Relaxed surfaces of Ti9O17 (Cm)

Miller indices refer to the conventional cell with roughly a = 10.2 Å, b = 3.8 Å, c = 16.1 Å, beta = 97.1°. A slab's termination, or an adsorbate's site, needn't be the most stable one. Unless it was free, the lattice is the bulk crystal's, which may come from another functional.

A (001) slab (17 O and 9 Ti atoms, net moment 1.7 μB), relaxed in r2SCAN with the first 11 atoms held:
26
Lattice="3.72 0 0 -1.86 4.9697 0 0 0 29.3931" pbc="T T F"
O 1.86 1.873 11.69
Ti 1.86 3.655 12.654
O 0 3.131 12.845
O 0 0.45 13.291
Ti 0 1.846 14.643
O 1.86 2.511 14.576
O 0 0.395 15.792
O 0 3.19 16.348
Ti 1.86 3.655 16.652
O 1.86 1.749 17.411
Ti 0 1.317 17.584
O 0 1.028 7.306
O 1.86 3.178 7.832
Ti 0 2.669 8.084
Ti 1.86 4.926 8.787
O 0 4.536 8.9
O 0 1.793 9.655
O 1.86 4.568 10.969
Ti 0 1.382 11.565
O 1.86 4.503 18.301
O 0 1.808 19.513
O 0 4.581 20.326
Ti 1.86 4.964 20.433
Ti 0 2.702 21.067
O 1.86 3.199 21.341
O 0 1.079 21.892

A (110) slab (51 O and 27 Ti atoms, net moment 2.1 μB), relaxed in r2SCAN with the first 26 atoms held:
78
Lattice="5.3064 0 0 -1.7297 16.1514 0 0 0 24.7919" pbc="T T F"
O -0.628 13.167 10.831
O 0.986 2.734 11.017
O 0.417 9.447 11.073
O -0.03 16.042 11.17
Ti 1.041 14.105 11.494
Ti 2.771 1.948 11.654
O 2.425 6.304 11.699
Ti 2.09 10.321 11.735
O 1.848 12.427 11.729
O 3.524 3.64 12.004
O 3.031 8.775 12.025
O 2.694 14.717 12.138
O 4.372 1.065 12.219
Ti 4.127 5.474 12.304
O 3.827 11.063 12.415
Ti 3.584 12.861 12.397
Ti -0.07 2.842 12.613
Ti -0.619 9.163 12.661
Ti -1.305 16.048 12.681
O -0.076 7.298 12.79
O 0.546 4.705 12.919
O -0.101 14.233 13.059
O 1.683 1.581 13.22
Ti 1.377 6.257 13.293
O 1.048 10.255 13.329
O 3.224 5.671 13.961
O 0.801 13.416 7.386
O 2.556 2.879 7.607
O 1.789 9.802 7.586
O 3.348 0.058 7.799
Ti 2.204 14.334 8.036
O 3.264 12.579 8.063
Ti 3.94 1.895 8.186
O 3.761 6.384 8.19
O -0.953 9.056 8.335
Ti 3.256 10.565 8.318
O -0.255 3.748 8.446
O 0.521 1.322 8.626
O -1.229 14.885 8.624
Ti -0.05 5.72 8.845
Ti -0.374 13.036 8.831
Ti 0.647 9.46 9.037
O -0.09 11.251 8.974
Ti 1.342 3.017 9.07
O 1.147 7.352 9.129
Ti 0.065 16.115 9.157
O 1.809 4.883 9.382
O 1.26 14.379 9.629
Ti 2.634 6.412 9.74
O 2.984 1.732 9.769
O 2.441 10.442 9.882
O 4.516 5.778 10.455
O 3.322 12.988 14.275
O 4.959 2.673 14.511
O -0.852 9.243 14.581
O -1.232 15.928 14.668
Ti -0.311 13.965 15.049
O 0.943 6.084 15.141
Ti 1.376 1.69 15.224
O 0.565 12.329 15.152
Ti 0.846 10.208 15.336
O 2.265 3.403 15.611
O 1.848 8.733 15.637
Ti 2.339 12.816 15.773
O 1.284 14.581 15.835
Ti 2.645 5.271 15.883
O 3 1.046 15.967
Ti 4.058 2.704 16.066
Ti 2.756 15.866 16.129
Ti 3.622 9.155 16.166
O 2.51 11.067 16.214
O 3.699 14.066 16.491
O 0.052 1.395 16.71
O 4.353 4.524 16.718
Ti 0.082 6.09 16.725
O 4.135 7.443 16.786
O -0.275 10.168 16.794
O 1.687 5.716 17.462

A (101) slab (51 O and 27 Ti atoms, net moment 0.3 μB), relaxed in r2SCAN with the first 32 atoms held:
78
Lattice="3.72 0 0 0 19.9841 0 0 0 27.726" pbc="T T F"
O 0 9.937 11.61
Ti 0 17.479 11.825
O 0 6.361 11.889
Ti 1.86 6.731 11.951
O 1.86 11.645 12.146
O 0 15.429 12.144
O 1.86 17.561 12.349
O 0 1.311 12.699
Ti 0 11.674 12.702
O 1.86 3.386 12.944
Ti 1.86 1.556 13.036
O 1.86 8.418 12.999
O 0 13.377 13.575
O 1.86 5.938 13.988
O 0 17.371 14.047
Ti 0 15.161 14.069
O 1.86 19.688 14.069
O 0 10.772 14.356
Ti 1.86 17.834 14.357
Ti 1.86 4.096 14.616
Ti 1.86 7.677 14.64
O 1.86 15.607 14.567
O 1.86 2.028 14.988
O 0 7.94 14.971
O 0 4.159 15.077
Ti 0 12.474 15.377
O 1.86 12.868 15.624
Ti 1.86 0.426 15.838
O 1.86 9.292 15.902
Ti 0 9.662 15.964
O 0 14.576 16.16
O 1.86 18.36 16.158
O 1.86 7.332 7.256
Ti 0 7.014 7.669
O 0 8.862 8.291
O 1.86 18.391 8.623
O 0 5.669 8.79
Ti 1.86 8.861 8.757
O 0 0.519 8.924
Ti 0 18.709 9.06
O 1.86 10.663 9.517
O 1.86 14.391 9.967
O 0 16.698 10.027
O 0 3.079 10.227
Ti 1.86 12.33 10.299
Ti 0 4.824 10.45
O 1.86 7.869 10.358
Ti 0 14.911 10.429
Ti 0 1.259 10.609
O 0 12.762 10.614
O 1.86 5.11 10.813
O 0 19.047 10.934
O 1.86 1.172 11.071
Ti 1.86 9.577 11.349
O 0 0.45 16.275
O 1.86 4.188 16.706
Ti 1.86 14.641 16.788
O 0 6.266 16.958
Ti 0 4.388 17.097
O 0 11.343 17.055
O 1.86 16.264 17.686
O 0 8.907 17.95
O 1.86 0.202 17.998
Ti 1.86 18.046 17.96
O 0 2.544 18.052
O 1.86 13.653 18.312
Ti 0 0.663 18.403
O 0 18.409 18.475
Ti 0 6.765 18.662
Ti 0 10.505 18.657
O 0 4.888 19.003
O 1.86 7.072 19.119
O 1.86 10.762 19.206
Ti 1.86 12.59 19.744
Ti 0 3.089 19.871
O 0 1.149 20.076
O 0 12.382 20.169
O 1.86 3.245 20.349

A (201) slab (51 O and 27 Ti atoms, net moment 1.6 μB), relaxed in r2SCAN with the first 31 atoms held:
78
Lattice="3.72 0 0 -1.86 17.519 0 0 0 28.5474" pbc="T T F"
Ti 0 6.897 11.659
O 0 17.043 11.694
O 1.86 12.689 11.928
O 1.86 7.078 12.041
O 1.86 9.975 12.092
Ti 1.86 14.313 12.818
O 0 3.079 12.89
Ti 1.86 3.24 13.274
O 0 8.18 13.258
O 1.86 16.469 13.302
Ti 1.86 8.526 13.403
O 0 14.633 13.405
Ti 1.86 11.398 13.475
O 1.86 5.042 13.603
Ti 0 16.849 13.71
O 0 11.725 13.806
O 1.86 1.201 13.854
O 1.86 13.265 14.719
O 1.86 9.929 14.81
O 1.86 7.288 15.205
O 1.86 3.253 15.282
Ti 0 13.166 15.266
Ti 1.86 5.35 15.394
O 0 16.949 15.584
Ti 1.86 1.498 15.742
O 0 5.306 15.856
Ti 1.86 8.831 16.237
O 0 1.458 16.272
O 0 14.623 16.506
O 0 9.011 16.619
O 0 11.909 16.67
O 0 11.07 7.589
O 0 8.024 7.663
O 1.86 1.18 8.243
O 1.86 6.103 8.551
Ti 0 12.459 8.644
O 0 14.529 8.612
Ti 0 1.359 8.732
Ti 0 9.443 8.694
Ti 0 6.496 8.794
O 0 3.176 8.983
O 1.86 12.808 9.067
O 1.86 9.785 9.224
Ti 1.86 14.92 9.196
O 1.86 16.777 9.239
O 0 7.892 10.121
O 0 11.317 10.233
O 0 1.344 10.633
O 0 5.386 10.639
Ti 1.86 11.209 10.725
Ti 0 3.42 10.785
O 1.86 15.042 11
Ti 1.86 17.076 11.155
O 1.86 3.379 11.26
Ti 0 16.318 17.35
O 1.86 5.034 17.461
O 1.86 0.888 17.843
O 1.86 10.134 17.812
Ti 0 5.158 17.893
Ti 0 13.264 18.049
O 1.86 16.648 17.983
Ti 0 10.375 18.056
O 0 6.991 18.203
Ti 0 1.317 18.322
O 0 3.175 18.441
O 1.86 13.618 18.468
O 0 11.826 19.441
Ti 1.86 15.304 19.388
O 0 15.286 19.531
O 0 9.291 19.737
O 0 5.192 19.886
Ti 0 7.096 19.988
O 0 1.328 20.085
Ti 0 3.273 20.354
O 1.86 7.263 20.496
O 1.86 3.303 20.858
Ti 0 10.679 20.863
O 1.86 10.8 21.431

A (40-3) slab (85 O and 45 Ti atoms, net moment 4.6 μB), relaxed in r2SCAN with the first 52 atoms held:
130
Lattice="3.72 0 0 1.86 34.1698 0 0 0 26.426" pbc="T T F"
O 1.86 0.357 11.171
Ti 3.72 8.856 11.175
O 3.72 18.712 11.223
Ti 1.86 22.032 11.2
O 1.86 16.816 11.282
O 1.86 8.514 11.489
O 1.86 12.388 11.485
O 3.72 30.547 11.462
Ti 3.72 32.532 11.455
Ti 3.72 16.375 11.622
O 3.72 21.647 11.567
Ti 3.72 12.548 11.824
O 3.72 14.502 11.822
Ti 3.72 28.776 11.786
O 1.86 5.175 11.947
O 1.86 32.553 11.919
O 1.86 2.702 12.044
O 1.86 23.643 12.034
O 1.86 26.096 11.987
O 1.86 28.654 12.191
O 3.72 10.421 12.333
O 1.86 20.144 12.376
O 3.72 7.216 12.489
Ti 1.86 0.967 12.92
Ti 1.86 7.078 12.882
Ti 3.72 20.152 12.934
Ti 1.86 4.131 13.548
O 3.72 16.627 13.519
Ti 1.86 25.126 13.522
O 3.72 0.811 13.57
O 3.72 33.085 13.629
O 3.72 12.646 13.809
Ti 3.72 14.632 13.802
O 3.72 24.783 13.837
O 3.72 28.657 13.832
O 3.72 3.747 13.914
Ti 1.86 32.645 13.969
Ti 3.72 10.875 14.133
Ti 1.86 28.817 14.171
O 1.86 30.771 14.169
O 1.86 8.196 14.334
O 1.86 14.653 14.267
O 3.72 21.445 14.294
O 1.86 5.743 14.382
O 3.72 18.971 14.392
O 1.86 10.753 14.538
O 1.86 2.243 14.724
O 1.86 26.691 14.68
O 1.86 23.486 14.836
Ti 3.72 23.348 15.229
Ti 3.72 2.251 15.281
Ti 3.72 17.236 15.267
O 1.86 8.866 7.158
O 3.72 3.801 7.351
O 3.72 6.828 7.496
Ti 3.72 8.649 7.598
O 3.72 28.102 7.595
O 3.72 21.751 7.777
O 1.86 11.509 8.158
Ti 1.86 21.745 8.33
Ti 3.72 5.299 8.408
O 1.86 14.529 8.474
Ti 3.72 2.451 8.584
O 3.72 0.461 8.671
Ti 3.72 29.51 8.709
O 1.86 29.972 8.657
O 1.86 26.126 8.79
Ti 3.72 26.676 8.79
O 1.86 17.979 8.92
O 1.86 2.261 9.062
O 1.86 5.283 9.085
Ti 1.86 0.131 9.334
Ti 1.86 12.705 9.265
Ti 1.86 16.08 9.254
O 3.72 8.924 9.412
O 1.86 23.083 9.58
O 3.72 32.522 9.553
O 3.72 16.105 9.697
O 1.86 20.55 9.687
O 3.72 12.642 9.894
O 3.72 3.764 10.04
O 3.72 28.092 10.021
O 3.72 25.136 10.131
Ti 1.86 18.803 10.496
Ti 1.86 24.965 10.547
Ti 1.86 3.921 10.61
Ti 1.86 7.147 15.81
O 3.72 15.14 15.92
Ti 3.72 20.334 15.866
O 1.86 32.975 15.854
O 1.86 16.95 15.969
O 3.72 10.902 16.144
Ti 1.86 30.92 16.1
O 1.86 28.956 16.163
O 3.72 6.721 16.335
O 3.72 3.682 16.44
Ti 1.86 14.835 16.38
O 1.86 20.161 16.371
Ti 1.86 10.936 16.491
Ti 1.86 27.179 16.505
O 3.72 30.908 16.602
O 1.86 12.909 16.747
O 3.72 24.514 16.717
O 1.86 8.984 16.77
O 3.72 22.052 16.793
O 3.72 1.254 16.945
O 3.72 18.53 16.904
O 3.72 27.152 16.974
Ti 1.86 18.486 17.493
Ti 1.86 33.66 17.522
Ti 3.72 3.124 18.143
O 1.86 6.894 18.125
Ti 3.72 23.359 18.065
Ti 3.72 6.518 18.239
O 1.86 14.894 18.178
O 3.72 33.418 18.157
O 1.86 31.671 18.305
O 1.86 2.776 18.533
O 1.86 10.821 18.468
Ti 3.72 31.296 18.473
Ti 1.86 8.987 18.57
Ti 1.86 13.098 18.632
O 1.86 23.389 18.623
O 1.86 27.461 18.681
Ti 3.72 27.977 18.771
O 3.72 4.892 18.884
O 3.72 8.433 19.045
O 3.72 12.969 19.109
O 1.86 18.596 19.102
O 3.72 29.755 19.382

A (201) slab (51 O and 27 Ti atoms, net moment 1.1 μB), relaxed in r2SCAN with the first 36 atoms held:
78
Lattice="3.72 0 0 -1.86 17.519 0 0 0 28.9492" pbc="T T F"
O 1.86 5.013 11.928
Ti 0 16.247 11.856
O 1.86 0.884 12.341
Ti 0 5.173 12.312
O 1.86 10.113 12.296
Ti 0 10.459 12.441
O 1.86 16.567 12.443
Ti 0 13.332 12.514
O 0 6.976 12.642
Ti 0 1.263 12.749
O 1.86 13.659 12.844
O 0 3.134 12.893
O 0 11.862 13.848
O 0 15.199 13.757
O 0 9.221 14.243
O 0 5.187 14.32
Ti 1.86 15.099 14.305
Ti 0 7.284 14.432
O 0 1.363 14.622
Ti 0 3.432 14.781
O 1.86 7.24 14.895
O 1.86 3.391 15.31
Ti 0 10.765 15.275
O 1.86 16.557 15.545
O 1.86 10.945 15.658
O 1.86 13.842 15.708
Ti 0 0.661 16.434
O 0 6.946 16.506
O 0 2.817 16.919
Ti 1.86 7.107 16.89
O 0 12.047 16.874
O 1.86 0.981 17.021
Ti 1.86 12.393 17.019
Ti 1.86 15.265 17.092
O 1.86 8.91 17.22
Ti 1.86 3.197 17.327
O 0 3.194 7.292
Ti 1.86 3.4 7.79
O 0 12.075 7.905
O 1.86 16.556 7.851
O 1.86 5.177 8.07
Ti 1.86 11.671 8.226
O 1.86 1.253 8.289
Ti 0 16.982 8.254
O 1.86 10.133 9.067
O 1.86 13.271 9.306
O 1.86 3.296 9.691
Ti 0 13.129 9.741
Ti 1.86 5.47 9.881
O 1.86 7.321 9.939
O 0 16.999 10.058
Ti 1.86 1.555 10.211
O 0 5.284 10.328
Ti 1.86 8.977 10.524
O 0 1.503 10.721
O 0 9.158 10.946
O 0 14.621 10.964
O 0 11.907 11.147
O 0 15.544 17.395
O 1.86 5.079 17.501
O 1.86 17.07 18.312
O 1.86 13.788 18.482
O 1.86 11.18 18.781
O 1.86 7.177 18.927
Ti 0 16.904 18.913
Ti 1.86 9.162 18.989
O 1.86 3.291 19.236
Ti 1.86 5.403 19.36
O 0 9.221 19.515
O 0 5.323 19.887
Ti 1.86 12.621 19.853
O 1.86 0.752 20.149
O 0 15.64 20.199
O 0 12.633 20.425
Ti 1.86 2.35 20.828
O 0 2.531 21.384
Ti 0 14.293 21.378
O 1.86 13.961 21.71
